Relaxed structures: R-3m RbHoO2(10-14) on P63/mmc MoSe2(0001)

3 cells of RbHoO2(10-14) on 8 of MoSe2(0001), with [1-210] along [11-20]; the film is strained by +0.6% and −3.9% in the plane and +1.0% along its normal. The learned potential PET-MAD placed the film on the substrate, for up to three pairs of terminations. DFT then relaxed up to 6 Å on each side of the interface, with the rest of the substrate held and the rest of the film rigid, and the same atoms of each slab alone.

The interface (24 Ho, 32 Mo, 48 O, 24 Rb and 64 Se atoms), relaxed in r2SCAN+rVV10:
192
Lattice="3.31 0 0 0 22.9321 0 0 0 60.48" pbc="T T F"
Se 1.66 0.955 7.745
Se 0.005 3.822 7.745
Se 1.66 6.688 7.745
Se 0.005 9.555 7.745
Se 1.66 12.421 7.745
Se 0.005 15.288 7.745
Se 1.66 18.154 7.745
Se 0.005 21.021 7.745
Mo 0.003 1.91 9.4
Mo 1.658 4.777 9.4
Mo 0.003 7.643 9.4
Mo 1.658 10.51 9.4
Mo 0.003 13.376 9.4
Mo 1.658 16.243 9.4
Mo 0.003 19.109 9.4
Mo 1.658 21.976 9.4
Se 1.657 0.954 11.049
Se 0.002 3.82 11.049
Se 1.657 6.687 11.049
Se 0.002 9.553 11.049
Se 1.657 12.42 11.049
Se 0.002 15.286 11.049
Se 1.657 18.153 11.049
Se 0.002 21.02 11.049
Se 0 1.911 14.334
Se 1.655 4.777 14.334
Se 0 7.644 14.334
Se 1.655 10.51 14.334
Se 0 13.377 14.334
Se 1.655 16.244 14.334
Se 0 19.11 14.334
Se 1.655 21.977 14.334
Mo 1.655 0.956 15.993
Mo 0 3.822 15.993
Mo 1.655 6.688 15.993
Mo 0 9.555 15.993
Mo 1.655 12.422 15.993
Mo 0 15.288 15.993
Mo 1.655 18.155 15.993
Mo 0 21.021 15.993
Se 0 1.911 17.652
Se 1.655 4.777 17.652
Se 0 7.644 17.652
Se 1.655 10.51 17.652
Se 0 13.377 17.652
Se 1.655 16.244 17.652
Se 0 19.11 17.652
Se 1.655 21.977 17.652
Se 1.655 0.956 20.897
Se 0 3.822 20.897
Se 1.655 6.688 20.897
Se 0 9.555 20.897
Se 1.655 12.422 20.897
Se 0 15.288 20.897
Se 1.655 18.155 20.897
Se 0 21.021 20.897
Mo 0 1.911 22.556
Mo 1.655 4.777 22.556
Mo 0 7.644 22.556
Mo 1.655 10.51 22.556
Mo 0 13.377 22.556
Mo 1.655 16.244 22.556
Mo 0 19.11 22.556
Mo 1.655 21.977 22.556
Se 1.655 0.956 24.215
Se 0 3.822 24.215
Se 1.655 6.688 24.215
Se 0 9.555 24.215
Se 1.655 12.422 24.215
Se 0 15.288 24.215
Se 1.655 18.155 24.215
Se 0 21.021 24.215
Se 1.654 4.766 27.439
Se 3.306 7.664 27.418
Se 1.655 10.551 27.44
Se 0.005 1.908 27.476
Se 0.007 13.413 27.496
Se 1.668 16.276 27.539
Se 1.666 21.971 27.522
Se 0.013 19.118 27.554
Mo 1.661 0.977 29.144
Mo 0 3.835 29.114
Mo 1.651 6.692 29.067
Mo 3.308 9.579 29.083
Mo 1.661 12.43 29.135
Mo 0.013 15.298 29.18
Mo 1.669 18.176 29.217
Mo 0.012 21.035 29.193
Se 3.304 7.65 30.702
Se 0.005 1.953 30.796
Se 1.653 4.808 30.762
Se 1.654 10.501 30.768
Se 0.008 13.355 30.813
Se 1.671 16.25 30.842
Se 1.667 22.017 30.828
Se 0.014 19.135 30.879
Rb 0.126 0.215 33.892
Rb 0.115 15.503 33.886
Rb 0.162 7.884 34.029
O 1.796 2.621 34.057
O 1.798 10.264 34.115
O 1.784 17.897 34.061
Ho 0.142 4.042 34.338
Ho 0.131 19.319 34.331
Ho 0.141 11.689 34.357
O 1.799 5.592 34.491
O 1.793 13.239 34.485
O 1.786 20.872 34.471
O 0.141 4.165 36.51
O 0.139 11.823 36.522
O 0.134 19.457 36.507
Rb 1.794 1.809 36.737
Rb 1.791 17.106 36.739
Ho 1.79 21.007 36.747
Ho 1.796 5.715 36.758
Rb 1.796 9.476 36.775
Ho 1.793 13.377 36.755
O 0.141 7.205 37.027
O 0.138 14.857 37.029
O 0.136 22.493 37.023
O 1.794 5.731 39.052
O 1.794 13.375 39.052
O 1.794 21.019 39.052
Rb 0.138 3.453 39.323
Ho 0.138 7.272 39.32
Rb 0.138 11.097 39.323
Ho 0.138 14.916 39.32
Rb 0.138 18.741 39.323
Ho 0.138 22.56 39.32
O 1.792 1.17 39.593
O 1.792 8.814 39.593
O 1.792 16.458 39.593
O 0.139 7.302 41.619
O 0.139 14.946 41.619
O 0.139 22.59 41.619
Ho 1.793 1.199 41.887
Rb 1.793 5.024 41.89
Ho 1.793 8.843 41.887
Rb 1.793 12.668 41.89
Ho 1.793 16.487 41.887
Rb 1.793 20.312 41.89
O 0.138 2.741 42.16
O 0.138 10.385 42.16
O 0.138 18.029 42.16
O 1.794 1.229 44.186
O 1.794 8.873 44.186
O 1.794 16.517 44.186
Ho 0.138 2.77 44.454
Rb 0.138 6.595 44.457
Ho 0.138 10.414 44.454
Rb 0.138 14.24 44.457
Ho 0.138 18.058 44.454
Rb 0.138 21.884 44.457
O 1.792 4.313 44.727
O 1.792 11.957 44.727
O 1.792 19.601 44.727
O 0.139 2.801 46.753
O 0.139 10.445 46.753
O 0.139 18.089 46.753
Rb 1.793 0.523 47.024
Ho 1.793 4.342 47.021
Rb 1.793 8.167 47.024
Ho 1.793 11.986 47.021
Rb 1.793 15.811 47.024
Ho 1.793 19.63 47.021
O 0.138 5.884 47.294
O 0.138 13.528 47.294
O 0.138 21.172 47.294
O 1.793 4.393 49.332
O 1.793 12.037 49.332
O 1.793 19.681 49.332
Rb 0.141 2.16 49.641
Ho 0.138 5.88 49.634
Rb 0.141 9.804 49.641
Ho 0.138 13.524 49.634
Rb 0.141 17.448 49.641
Ho 0.138 21.168 49.634
O 1.792 7.442 49.855
O 1.792 15.086 49.855
O 1.792 22.73 49.855
O 0.138 6.021 51.937
O 0.138 13.665 51.937
O 0.138 21.309 51.937
Ho 1.792 7.61 52.045
Ho 1.792 15.254 52.045
Ho 1.792 22.898 52.045
O 0.137 1.396 52.319
O 0.137 9.04 52.319
O 0.137 16.684 52.319
Rb 1.801 3.743 52.631
Rb 1.801 11.386 52.631
Rb 1.802 19.031 52.631

The strained slab of R-3m RbHoO2(10-14) alone (24 Ho, 48 O and 24 Rb atoms), relaxed in r2SCAN+rVV10:
96
Lattice="3.31 0 0 0 22.9321 0 0 0 32" pbc="T T F"
Rb 0.143 0.199 6.669
Rb 0.143 7.843 6.668
Rb 0.143 15.487 6.668
O 1.798 2.572 6.925
O 1.798 10.216 6.924
O 1.798 17.86 6.924
Ho 0.143 3.989 7.201
Ho 0.143 11.633 7.201
Ho 0.143 19.277 7.201
O 1.798 5.556 7.294
O 1.798 13.2 7.294
O 1.798 20.844 7.294
O 0.143 4.153 9.355
O 0.143 11.796 9.355
O 0.143 19.441 9.355
Rb 1.798 1.789 9.586
Ho 1.798 5.708 9.578
Rb 1.798 9.433 9.587
Ho 1.798 13.352 9.578
Rb 1.798 17.077 9.587
Ho 1.798 20.996 9.578
O 0.143 7.187 9.85
O 0.143 14.831 9.85
O 0.143 22.475 9.85
O 1.798 5.71 11.88
O 1.798 13.354 11.88
O 1.798 20.999 11.88
Ho 0.142 7.252 12.148
Ho 0.142 14.896 12.148
Ho 0.142 22.54 12.148
Rb 0.143 3.433 12.151
Rb 0.143 11.077 12.151
Rb 0.143 18.721 12.151
O 1.797 1.15 12.421
O 1.797 8.794 12.421
O 1.797 16.438 12.421
O 0.143 7.282 14.447
O 0.143 14.926 14.447
O 0.143 22.57 14.447
Ho 1.798 1.179 14.715
Rb 1.798 5.004 14.718
Ho 1.798 8.823 14.715
Rb 1.798 12.648 14.718
Ho 1.798 16.467 14.715
Rb 1.798 20.292 14.718
O 0.142 2.721 14.988
O 0.142 10.365 14.988
O 0.142 18.009 14.988
O 1.798 1.209 17.014
O 1.798 8.853 17.014
O 1.798 16.497 17.014
Ho 0.142 2.75 17.282
Rb 0.143 6.575 17.285
Ho 0.142 10.394 17.282
Rb 0.143 14.219 17.285
Ho 0.142 18.038 17.282
Rb 0.143 21.863 17.285
O 1.797 4.292 17.555
O 1.797 11.936 17.555
O 1.797 19.58 17.555
O 0.143 2.78 19.581
O 0.143 10.425 19.581
O 0.143 18.068 19.581
Ho 1.798 4.321 19.849
Ho 1.798 11.965 19.849
Ho 1.798 19.61 19.849
Rb 1.798 0.502 19.852
Rb 1.798 8.147 19.852
Rb 1.798 15.791 19.852
O 0.142 5.864 20.122
O 0.142 13.508 20.122
O 0.142 21.152 20.122
O 1.797 4.372 22.159
O 1.797 12.017 22.159
O 1.797 19.66 22.159
Rb 0.145 2.14 22.469
Ho 0.142 5.86 22.462
Rb 0.145 9.784 22.469
Ho 0.142 13.504 22.462
Rb 0.145 17.428 22.469
Ho 0.142 21.148 22.462
O 1.797 7.421 22.682
O 1.797 15.065 22.682
O 1.797 22.709 22.682
O 0.142 6.001 24.765
O 0.142 13.645 24.765
O 0.142 21.289 24.765
Ho 1.797 7.589 24.873
Ho 1.797 15.233 24.873
Ho 1.797 22.877 24.873
O 0.141 1.376 25.147
O 0.141 9.02 25.147
O 0.141 16.664 25.147
Rb 1.806 3.722 25.459
Rb 1.806 11.366 25.459
Rb 1.806 19.01 25.459
